Relaxed surfaces of MgNa2Cl4 (Fd-3m)

Miller indices refer to the conventional cell with roughly a = 11.0 Å. A slab's termination, or an adsorbate's site, needn't be the most stable one. Unless it was free, the lattice is the bulk crystal's, which may come from another functional.

A (310) slab (48 Cl, 12 Mg and 24 Na atoms), relaxed in r2SCAN+rVV10 with the first 34 atoms held:
84
Lattice="10.9928 0 0 0 17.3812 0 0 0 26.9527" pbc="T T F"
Cl 2.735 6.935 11.747
Na 5.496 6.952 11.738
Cl 8.258 6.97 11.73
Na 0 15.643 11.738
Cl 2.762 15.626 11.747
Cl 8.231 15.66 11.73
Na 2.748 0.869 12.607
Cl 5.51 0.861 12.59
Cl 10.979 0.878 12.624
Mg 1.374 5.214 12.607
Na 2.748 9.56 12.607
Cl 5.51 9.568 12.624
Cl 10.979 9.551 12.59
Mg 4.122 13.905 12.607
Cl 2.735 3.493 13.468
Na 5.496 3.476 13.476
Cl 8.258 3.459 13.485
Cl 8.231 12.15 13.485
Na 0 12.167 13.476
Cl 2.762 12.184 13.468
Mg 9.619 1.738 14.345
Cl 0.014 6.075 14.328
Na 8.245 6.083 14.345
Mg 6.871 10.429 14.345
Cl 5.483 14.765 14.328
Na 8.245 14.774 14.345
Cl 5.483 6.092 14.362
Cl 0.014 14.783 14.362
Na 5.496 0 15.214
Cl 8.258 0.017 15.206
Na 0 8.691 15.214
Cl 2.762 8.674 15.223
Cl 8.231 8.708 15.206
Cl 2.735 17.364 15.223
Cl 0.264 10.957 7.433
Cl 6.782 4.408 7.779
Na 1.901 8.964 8.014
Cl 2.101 14.194 8.099
Cl 3.829 6.805 8.314
Mg 4.716 4.6 8.719
Cl 2.69 3.317 8.886
Mg 1.246 12.27 9.017
Cl 5.756 17.116 9.023
Cl 10.805 7.716 9.128
Na 1.589 5.779 9.315
Na 4.103 15.204 9.301
Cl 2.844 10.667 9.931
Na 0.276 2.125 9.955
Cl 8.149 10.396 10.002
Cl 8.64 1.709 10.07
Na 5.507 10.651 10.154
Na 8.072 4.405 10.256
Mg 9.584 8.726 10.849
Cl 10.898 13.059 10.841
Cl 5.456 13.288 10.76
Mg 7.039 0.194 10.86
Na 8.209 12.991 10.85
Cl 5.439 4.432 10.989
Cl 10.883 4.508 10.964
Cl 5.387 11.135 15.988
Cl 10.936 11.211 15.964
Cl 5.402 2.584 16.112
Na 2.712 2.652 16.102
Mg 4.088 6.917 16.104
Mg 1.543 15.449 16.093
Cl 10.952 2.355 16.192
Na 2.576 11.238 16.697
Na 0.01 4.993 16.799
Cl 3.144 13.934 16.883
Cl 8.34 4.976 17.021
Cl 2.652 5.247 16.95
Na 5.772 13.518 16.998
Na 7.085 9.864 17.638
Na 9.599 0.439 17.652
Cl 5.309 7.927 17.824
Mg 6.742 3.373 17.935
Cl 0.26 15.908 17.93
Cl 8.187 12.326 18.067
Mg 10.212 11.043 18.234
Cl 9.325 8.838 18.639
Cl 7.597 1.449 18.854
Na 7.397 6.679 18.939
Cl 1.286 11.235 19.174
Cl 5.761 4.686 19.52
